Relaxed structures from a DFT study of H2S adsorbed on TiN(111), with a full layer of F in the places of the next N

They can include metastable forms and reference structures, such as a clean host or a free molecule. Learned potentials proposed many of the starting structures, and made any amorphous part.

A slab (F12H2N36O12STi48), relaxed in r2SCAN+rVV10 with the first 48 atoms held:
111
Lattice="10.3475 0 0 -5.1737 8.9612 0 0 0 26" pbc="T T F"
O 1.725 0 5
O 6.898 0 5
O -0.862 1.494 5
O 4.311 1.494 5
O 1.725 2.987 5
O 6.898 2.987 5
O -0.862 4.481 5
O 4.311 4.481 5
O -3.449 5.974 5
O 1.725 5.974 5
O -0.862 7.468 5
O 4.311 7.468 5
Ti 3.449 0 5.95
Ti 8.623 0 5.95
Ti 0.862 1.494 5.95
Ti 6.036 1.494 5.95
Ti -1.725 2.987 5.95
Ti 3.449 2.987 5.95
Ti 0.862 4.481 5.95
Ti 6.036 4.481 5.95
Ti -1.725 5.974 5.95
Ti 3.449 5.974 5.95
Ti -4.311 7.468 5.95
Ti 0.862 7.468 5.95
N 0 0 7.17
N 5.174 0 7.17
N 2.587 1.494 7.17
N 7.761 1.494 7.17
N 0 2.987 7.17
N 5.174 2.987 7.17
N -2.587 4.481 7.17
N 2.587 4.481 7.17
N 0 5.974 7.17
N 5.174 5.974 7.17
N -2.587 7.468 7.17
N 2.587 7.468 7.17
Ti 1.725 0 8.389
Ti 6.898 0 8.389
Ti -0.862 1.494 8.389
Ti 4.311 1.494 8.389
Ti 1.725 2.987 8.389
Ti 6.898 2.987 8.389
Ti -0.862 4.481 8.389
Ti 4.311 4.481 8.389
Ti -3.449 5.974 8.389
Ti 1.725 5.974 8.389
Ti -0.862 7.468 8.389
Ti 4.311 7.468 8.389
N 3.455 0.001 9.626
N 8.626 0.005 9.635
N 0.86 1.499 9.624
N 6.036 1.494 9.617
N -1.718 2.989 9.626
N 3.452 2.991 9.635
N 0.862 4.481 9.617
N 6.034 4.486 9.625
N -1.722 5.978 9.635
N 3.456 5.976 9.626
N -4.311 7.468 9.617
N 0.86 7.473 9.624
Ti 5.184 0.014 10.872
Ti 2.578 1.482 10.867
Ti 7.747 1.507 10.872
Ti 0.011 3.001 10.874
Ti 5.193 2.983 10.873
Ti 2.572 4.494 10.87
Ti 7.751 4.468 10.868
Ti 0.019 5.97 10.872
Ti 5.185 5.987 10.873
Ti -2.601 7.48 10.873
Ti 2.578 7.456 10.868
Ti -5.155 8.957 10.871
N 6.896 2.986 12.034
N 1.722 5.972 12.031
N -3.451 8.959 12.031
N 6.887 0.005 12.091
N -0.855 1.503 12.114
N 4.323 1.488 12.097
N 1.712 2.992 12.09
N -0.85 4.475 12.099
N 4.319 4.49 12.115
N 6.887 5.979 12.092
N -0.856 7.477 12.115
N 4.323 7.462 12.096
Ti 3.386 0.024 13.181
Ti 0.917 1.453 13.18
Ti 6.072 1.536 13.177
Ti 3.429 2.968 13.168
Ti 8.56 3.01 13.181
Ti 6.094 4.443 13.185
Ti 0.898 4.526 13.178
Ti -1.742 5.955 13.173
Ti 3.386 5.997 13.178
Ti 0.917 7.428 13.18
Ti -4.278 7.515 13.178
Ti 3.433 8.943 13.172
F 5.171 5.986 14.346
F 5.178 0.004 14.353
F 10.33 0.011 14.429
F 7.782 1.483 14.439
F 0.005 2.992 14.354
F 5.15 2.989 14.424
F -0.015 5.983 14.429
F -2.565 7.46 14.437
F 2.602 1.517 14.481
F -2.566 4.499 14.479
F 2.614 4.471 14.45
F 2.602 7.485 14.481
H 4.022 4.345 16.659
S 5.174 4.089 17.297
H 4.852 4.906 18.311

A slab (F12H2N36O12STi48), relaxed in r2SCAN+rVV10 with the first 48 atoms held:
111
Lattice="10.3475 0 0 -5.1737 8.9612 0 0 0 26" pbc="T T F"
O 1.725 0 5
O 6.898 0 5
O -0.862 1.494 5
O 4.311 1.494 5
O 1.725 2.987 5
O 6.898 2.987 5
O -0.862 4.481 5
O 4.311 4.481 5
O -3.449 5.974 5
O 1.725 5.974 5
O -0.862 7.468 5
O 4.311 7.468 5
Ti 3.449 0 5.95
Ti 8.623 0 5.95
Ti 0.862 1.494 5.95
Ti 6.036 1.494 5.95
Ti -1.725 2.987 5.95
Ti 3.449 2.987 5.95
Ti 0.862 4.481 5.95
Ti 6.036 4.481 5.95
Ti -1.725 5.974 5.95
Ti 3.449 5.974 5.95
Ti -4.311 7.468 5.95
Ti 0.862 7.468 5.95
N 0 0 7.17
N 5.174 0 7.17
N 2.587 1.494 7.17
N 7.761 1.494 7.17
N 0 2.987 7.17
N 5.174 2.987 7.17
N -2.587 4.481 7.17
N 2.587 4.481 7.17
N 0 5.974 7.17
N 5.174 5.974 7.17
N -2.587 7.468 7.17
N 2.587 7.468 7.17
Ti 1.725 0 8.389
Ti 6.898 0 8.389
Ti -0.862 1.494 8.389
Ti 4.311 1.494 8.389
Ti 1.725 2.987 8.389
Ti 6.898 2.987 8.389
Ti -0.862 4.481 8.389
Ti 4.311 4.481 8.389
Ti -3.449 5.974 8.389
Ti 1.725 5.974 8.389
Ti -0.862 7.468 8.389
Ti 4.311 7.468 8.389
N 3.455 0.001 9.625
N 8.626 0.005 9.636
N 0.86 1.499 9.625
N 6.036 1.494 9.617
N -1.719 2.988 9.625
N 3.451 2.991 9.636
N 0.863 4.481 9.617
N 6.034 4.487 9.625
N -1.722 5.979 9.636
N 3.456 5.976 9.625
N -4.311 7.469 9.618
N 0.86 7.474 9.625
Ti 5.182 0.015 10.872
Ti 2.579 1.48 10.869
Ti 7.746 1.507 10.872
Ti 0.009 3.002 10.872
Ti 5.192 2.982 10.871
Ti 2.573 4.494 10.871
Ti 7.753 4.467 10.867
Ti 0.019 5.969 10.872
Ti 5.183 5.99 10.874
Ti -2.602 7.481 10.873
Ti 2.579 7.455 10.866
Ti -5.155 8.955 10.874
N 6.897 2.984 12.029
N 1.722 5.972 12.029
N -3.451 8.959 12.032
N 6.885 0.006 12.094
N -0.857 1.504 12.114
N 4.322 1.487 12.095
N 1.714 2.993 12.095
N -0.851 4.473 12.094
N 4.318 4.491 12.114
N 6.886 5.982 12.098
N -0.856 7.478 12.115
N 4.324 7.461 12.098
Ti 3.385 0.026 13.183
Ti 0.917 1.451 13.182
Ti 6.064 1.544 13.177
Ti 3.437 2.966 13.171
Ti 8.559 3.014 13.181
Ti 6.091 4.436 13.178
Ti 0.892 4.53 13.177
Ti -1.736 5.951 13.17
Ti 3.383 6 13.178
Ti 0.918 7.426 13.181
Ti -4.28 7.521 13.188
Ti 3.434 8.941 13.17
F 5.179 0.006 14.352
F 10.314 0.025 14.427
F 7.778 1.484 14.434
F 0.002 2.994 14.353
F 5.156 3 14.435
F 2.607 4.472 14.435
F -0.017 5.985 14.434
F 5.17 5.967 14.352
F -2.549 7.452 14.427
F 2.601 1.519 14.48
F -2.578 4.505 14.487
F 2.604 7.488 14.488
H 6.326 6.131 16.933
H 4.692 7.155 16.904
S 5.94 7.344 17.359

A slab (F12H2N36O12STi48), relaxed in r2SCAN+rVV10 with the first 48 atoms held:
111
Lattice="10.3475 0 0 -5.1737 8.9612 0 0 0 26" pbc="T T F"
O 1.725 0 5
O 6.898 0 5
O -0.862 1.494 5
O 4.311 1.494 5
O 1.725 2.987 5
O 6.898 2.987 5
O -0.862 4.481 5
O 4.311 4.481 5
O -3.449 5.974 5
O 1.725 5.974 5
O -0.862 7.468 5
O 4.311 7.468 5
Ti 3.449 0 5.95
Ti 8.623 0 5.95
Ti 0.862 1.494 5.95
Ti 6.036 1.494 5.95
Ti -1.725 2.987 5.95
Ti 3.449 2.987 5.95
Ti 0.862 4.481 5.95
Ti 6.036 4.481 5.95
Ti -1.725 5.974 5.95
Ti 3.449 5.974 5.95
Ti -4.311 7.468 5.95
Ti 0.862 7.468 5.95
N 0 0 7.17
N 5.174 0 7.17
N 2.587 1.494 7.17
N 7.761 1.494 7.17
N 0 2.987 7.17
N 5.174 2.987 7.17
N -2.587 4.481 7.17
N 2.587 4.481 7.17
N 0 5.974 7.17
N 5.174 5.974 7.17
N -2.587 7.468 7.17
N 2.587 7.468 7.17
Ti 1.725 0 8.389
Ti 6.898 0 8.389
Ti -0.862 1.494 8.389
Ti 4.311 1.494 8.389
Ti 1.725 2.987 8.389
Ti 6.898 2.987 8.389
Ti -0.862 4.481 8.389
Ti 4.311 4.481 8.389
Ti -3.449 5.974 8.389
Ti 1.725 5.974 8.389
Ti -0.862 7.468 8.389
Ti 4.311 7.468 8.389
N 3.455 0.001 9.625
N 8.626 0.005 9.635
N 0.86 1.499 9.625
N 6.036 1.494 9.617
N -1.719 2.988 9.625
N 3.451 2.991 9.635
N 0.863 4.481 9.617
N 6.034 4.487 9.625
N -1.722 5.979 9.635
N 3.455 5.976 9.625
N -4.311 7.469 9.618
N 0.86 7.474 9.625
Ti 5.182 0.015 10.873
Ti 2.579 1.48 10.868
Ti 7.746 1.507 10.871
Ti 0.009 3.002 10.873
Ti 5.192 2.982 10.871
Ti 2.573 4.494 10.871
Ti 7.753 4.467 10.867
Ti 0.019 5.968 10.871
Ti 5.183 5.99 10.874
Ti -2.602 7.481 10.873
Ti 2.579 7.455 10.867
Ti -5.155 8.955 10.874
N 6.898 2.984 12.03
N 1.722 5.972 12.03
N -3.451 8.959 12.033
N 6.886 0.006 12.094
N -0.857 1.504 12.115
N 4.322 1.488 12.095
N 1.714 2.993 12.095
N -0.85 4.473 12.093
N 4.318 4.491 12.113
N 6.887 5.981 12.098
N -0.857 7.478 12.114
N 4.324 7.462 12.097
Ti 3.386 0.027 13.181
Ti 0.917 1.451 13.183
Ti 6.064 1.543 13.177
Ti 3.437 2.966 13.171
Ti 8.56 3.014 13.181
Ti 6.091 4.437 13.178
Ti 0.891 4.53 13.177
Ti -1.734 5.949 13.168
Ti 3.384 6 13.178
Ti 0.916 7.426 13.18
Ti -4.282 7.521 13.187
Ti 3.434 8.94 13.171
F 5.178 0.005 14.353
F 10.317 0.023 14.424
F 7.778 1.485 14.433
F 0.002 2.994 14.353
F 5.157 3 14.434
F 2.607 4.473 14.434
F -0.018 5.985 14.434
F 5.17 5.967 14.354
F -2.549 7.452 14.426
F 2.601 1.517 14.48
F -2.577 4.506 14.487
F 2.6 7.486 14.483
H 5.144 6.471 16.884
H -3.28 6.484 16.997
S 6.072 7.281 17.416

A slab (F12H2N36O12STi48), relaxed in r2SCAN+rVV10 with the first 48 atoms held:
111
Lattice="10.3475 0 0 -5.1737 8.9612 0 0 0 26" pbc="T T F"
O 1.725 0 5
O 6.898 0 5
O -0.862 1.494 5
O 4.311 1.494 5
O 1.725 2.987 5
O 6.898 2.987 5
O -0.862 4.481 5
O 4.311 4.481 5
O -3.449 5.974 5
O 1.725 5.974 5
O -0.862 7.468 5
O 4.311 7.468 5
Ti 3.449 0 5.95
Ti 8.623 0 5.95
Ti 0.862 1.494 5.95
Ti 6.036 1.494 5.95
Ti -1.725 2.987 5.95
Ti 3.449 2.987 5.95
Ti 0.862 4.481 5.95
Ti 6.036 4.481 5.95
Ti -1.725 5.974 5.95
Ti 3.449 5.974 5.95
Ti -4.311 7.468 5.95
Ti 0.862 7.468 5.95
N 0 0 7.17
N 5.174 0 7.17
N 2.587 1.494 7.17
N 7.761 1.494 7.17
N 0 2.987 7.17
N 5.174 2.987 7.17
N -2.587 4.481 7.17
N 2.587 4.481 7.17
N 0 5.974 7.17
N 5.174 5.974 7.17
N -2.587 7.468 7.17
N 2.587 7.468 7.17
Ti 1.725 0 8.389
Ti 6.898 0 8.389
Ti -0.862 1.494 8.389
Ti 4.311 1.494 8.389
Ti 1.725 2.987 8.389
Ti 6.898 2.987 8.389
Ti -0.862 4.481 8.389
Ti 4.311 4.481 8.389
Ti -3.449 5.974 8.389
Ti 1.725 5.974 8.389
Ti -0.862 7.468 8.389
Ti 4.311 7.468 8.389
N 3.455 0.001 9.624
N 8.625 0.005 9.634
N 0.86 1.5 9.625
N 6.036 1.494 9.617
N -1.719 2.988 9.624
N 3.451 2.992 9.635
N 0.863 4.481 9.617
N 6.034 4.487 9.625
N -1.722 5.979 9.635
N 3.455 5.975 9.625
N -4.311 7.468 9.617
N 0.86 7.474 9.626
Ti 5.181 0.016 10.874
Ti 2.58 1.48 10.866
Ti 7.747 1.507 10.871
Ti 0.007 3.004 10.873
Ti 5.192 2.982 10.871
Ti 2.573 4.495 10.873
Ti 7.754 4.468 10.867
Ti 0.018 5.968 10.873
Ti 5.181 5.99 10.873
Ti -2.601 7.481 10.871
Ti 2.58 7.455 10.867
Ti -5.156 8.956 10.872
N 6.896 2.985 12.033
N 1.724 5.973 12.033
N -3.449 8.957 12.032
N 6.888 0.007 12.096
N -0.858 1.505 12.114
N 4.323 1.486 12.091
N 1.714 2.995 12.098
N -0.852 4.474 12.092
N 4.316 4.492 12.115
N 6.887 5.982 12.096
N -0.858 7.478 12.115
N 4.322 7.462 12.091
Ti 3.388 0.029 13.181
Ti 0.915 1.449 13.176
Ti 6.06 1.543 13.177
Ti 3.442 2.96 13.17
Ti 8.559 3.016 13.179
Ti 6.087 4.44 13.18
Ti 0.884 4.537 13.178
Ti -1.735 5.951 13.172
Ti 3.388 6.005 13.181
Ti 0.914 7.426 13.182
Ti -4.288 7.519 13.178
Ti 3.439 8.938 13.172
F 5.176 0.007 14.354
F 10.331 0.017 14.438
F 7.779 1.486 14.429
F 0.003 2.988 14.359
F 5.156 3 14.434
F 2.607 4.469 14.423
F -0.022 5.99 14.434
F 5.176 5.981 14.354
F -2.571 7.459 14.428
F 2.59 1.519 14.482
F -2.577 4.501 14.48
F 2.598 7.491 14.48
H 1.054 3.207 16.553
S 1.703 4.068 17.351
H 0.971 3.703 18.414

A slab (F12H2N36O12STi48), relaxed in rev-vdW-DF2 with the first 48 atoms held:
111
Lattice="10.362 0 0 -5.181 8.9737 0 0 0 26.0364" pbc="T T F"
O 1.727 0 5.007
O 6.908 0 5.007
O -0.863 1.496 5.007
O 4.317 1.496 5.007
O 1.727 2.991 5.007
O 6.908 2.991 5.007
O -0.863 4.487 5.007
O 4.317 4.487 5.007
O -3.454 5.982 5.007
O 1.727 5.982 5.007
O -0.863 7.479 5.007
O 4.317 7.479 5.007
Ti 3.454 0 5.958
Ti 8.635 0 5.958
Ti 0.863 1.496 5.958
Ti 6.045 1.496 5.958
Ti -1.727 2.991 5.958
Ti 3.454 2.991 5.958
Ti 0.863 4.487 5.958
Ti 6.045 4.487 5.958
Ti -1.727 5.982 5.958
Ti 3.454 5.982 5.958
Ti -4.317 7.479 5.958
Ti 0.863 7.479 5.958
N 0 0 7.18
N 5.181 0 7.18
N 2.591 1.496 7.18
N 7.772 1.496 7.18
N 0 2.991 7.18
N 5.181 2.991 7.18
N -2.591 4.487 7.18
N 2.591 4.487 7.18
N 0 5.982 7.18
N 5.181 5.982 7.18
N -2.591 7.479 7.18
N 2.591 7.479 7.18
Ti 1.727 0 8.401
Ti 6.908 0 8.401
Ti -0.863 1.496 8.401
Ti 4.317 1.496 8.401
Ti 1.727 2.991 8.401
Ti 6.908 2.991 8.401
Ti -0.863 4.487 8.401
Ti 4.317 4.487 8.401
Ti -3.454 5.982 8.401
Ti 1.727 5.982 8.401
Ti -0.863 7.479 8.401
Ti 4.317 7.479 8.401
N 3.459 0.001 9.64
N 8.637 0.004 9.647
N 0.862 1.5 9.638
N 6.045 1.497 9.633
N -1.722 2.993 9.64
N 3.457 2.995 9.647
N 0.863 4.488 9.633
N 6.043 4.492 9.639
N -1.724 5.986 9.647
N 3.459 5.984 9.64
N -4.317 7.479 9.633
N 0.862 7.483 9.638
Ti 5.189 0.011 10.886
Ti 2.583 1.486 10.88
Ti 7.76 1.506 10.885
Ti 0.009 3.002 10.887
Ti 5.197 2.988 10.885
Ti 2.578 4.497 10.883
Ti 7.764 4.478 10.881
Ti 0.015 5.979 10.885
Ti 5.19 5.993 10.887
Ti -2.602 7.488 10.885
Ti 2.583 7.469 10.881
Ti -5.166 8.97 10.884
N 1.726 -0.001 12.06
N 6.9 0.004 12.105
N -0.858 1.503 12.127
N 4.327 1.492 12.11
N 1.717 2.995 12.104
N 6.906 2.991 12.061
N -0.855 4.483 12.112
N 4.323 4.494 12.127
N 1.725 5.982 12.059
N 6.9 5.987 12.105
N -0.858 7.486 12.127
N 4.326 7.474 12.11
Ti 3.404 0.019 13.197
Ti 0.907 1.465 13.197
Ti 6.073 1.529 13.194
Ti 3.437 2.975 13.188
Ti 8.585 3.01 13.197
Ti 0.891 4.522 13.195
Ti 6.09 4.458 13.199
Ti -1.742 5.966 13.193
Ti 3.405 6.001 13.194
Ti 0.907 7.448 13.196
Ti -4.291 7.514 13.195
Ti 3.439 8.958 13.192
F 5.184 0.004 14.402
F 0.004 2.996 14.402
F 5.18 5.992 14.393
F 10.35 0.009 14.46
F 2.601 1.512 14.502
F 7.788 1.49 14.47
F 5.164 2.995 14.455
F -2.577 4.499 14.501
F 2.61 4.481 14.479
F -0.01 5.99 14.461
F -2.574 7.474 14.468
F 2.601 7.489 14.502
H 3.828 4.334 16.81
S 5.013 4.094 17.417
H 4.663 4.834 18.494

A slab (F12H2N36O12STi48), relaxed in vdW-DF2 with the first 48 atoms held:
111
Lattice="10.6041 0 0 -5.3021 9.1834 0 0 0 26.6448" pbc="T T F"
O 1.768 0 5.124
O 7.069 0 5.124
O -0.883 1.531 5.124
O 4.418 1.531 5.124
O 1.768 3.061 5.124
O 7.069 3.061 5.124
O -0.883 4.592 5.124
O 4.418 4.592 5.124
O -3.535 6.122 5.124
O 1.768 6.122 5.124
O -0.883 7.653 5.124
O 4.418 7.653 5.124
Ti 3.534 0 6.098
Ti 8.837 0 6.098
Ti 0.883 1.531 6.098
Ti 6.186 1.531 6.098
Ti -1.768 3.061 6.098
Ti 3.534 3.061 6.098
Ti 0.883 4.592 6.098
Ti 6.186 4.592 6.098
Ti -1.768 6.122 6.098
Ti 3.534 6.122 6.098
Ti -4.418 7.653 6.098
Ti 0.883 7.653 6.098
N 0 0 7.348
N 5.302 0 7.348
N 2.651 1.531 7.348
N 7.953 1.531 7.348
N 0 3.061 7.348
N 5.302 3.061 7.348
N -2.651 4.592 7.348
N 2.651 4.592 7.348
N 0 6.122 7.348
N 5.302 6.122 7.348
N -2.651 7.653 7.348
N 2.651 7.653 7.348
Ti 1.768 0 8.597
Ti 7.069 0 8.597
Ti -0.883 1.531 8.597
Ti 4.418 1.531 8.597
Ti 1.768 3.061 8.597
Ti 7.069 3.061 8.597
Ti -0.883 4.592 8.597
Ti 4.418 4.592 8.597
Ti -3.535 6.122 8.597
Ti 1.768 6.122 8.597
Ti -0.883 7.653 8.597
Ti 4.418 7.653 8.597
N 3.539 0.002 9.863
N 8.84 0.003 9.867
N 0.882 1.534 9.859
N 6.186 1.532 9.856
N -1.763 3.063 9.864
N 3.538 3.064 9.867
N 0.883 4.593 9.856
N 6.185 4.595 9.859
N -1.764 6.125 9.867
N 3.539 6.124 9.863
N -4.418 7.654 9.856
N 0.883 7.656 9.859
Ti 0.015 -0.001 11.136
Ti 5.314 0.007 11.137
Ti 2.641 1.526 11.134
Ti 7.942 1.536 11.136
Ti 0.012 3.068 11.141
Ti 5.317 3.061 11.139
Ti 2.639 4.598 11.133
Ti 7.944 4.587 11.133
Ti 0.015 6.122 11.138
Ti 5.314 6.128 11.139
Ti 2.641 7.649 11.136
Ti -2.662 7.658 11.138
N 1.765 0 12.361
N 7.064 0.001 12.379
N -0.878 1.534 12.406
N 4.426 1.53 12.398
N 1.76 3.063 12.378
N 7.066 3.061 12.362
N -0.876 4.591 12.399
N 4.425 4.595 12.406
N 1.764 6.122 12.361
N 7.064 6.125 12.38
N -0.878 7.657 12.406
N 4.426 7.652 12.398
Ti 3.499 0.01 13.5
Ti 0.921 1.516 13.5
Ti 6.217 1.542 13.498
Ti 3.51 3.053 13.492
Ti 8.799 3.071 13.5
Ti 0.915 4.607 13.499
Ti 6.227 4.581 13.503
Ti -1.791 6.114 13.498
Ti 3.499 6.131 13.497
Ti 0.92 7.64 13.5
Ti -4.389 7.669 13.499
Ti 3.513 9.177 13.497
F 5.303 0.003 14.728
F 0.002 3.064 14.728
F 5.291 3.06 14.747
F 5.299 6.131 14.72
F 10.598 0.006 14.754
F 2.663 1.541 14.802
F 7.968 1.529 14.786
F -2.636 4.597 14.802
F 2.669 4.589 14.796
F -0.004 6.126 14.754
F -2.636 7.653 14.784
F 2.662 7.657 14.801
H 3.879 4.392 17.069
S 5.043 4.122 17.695
H 4.681 4.82 18.79
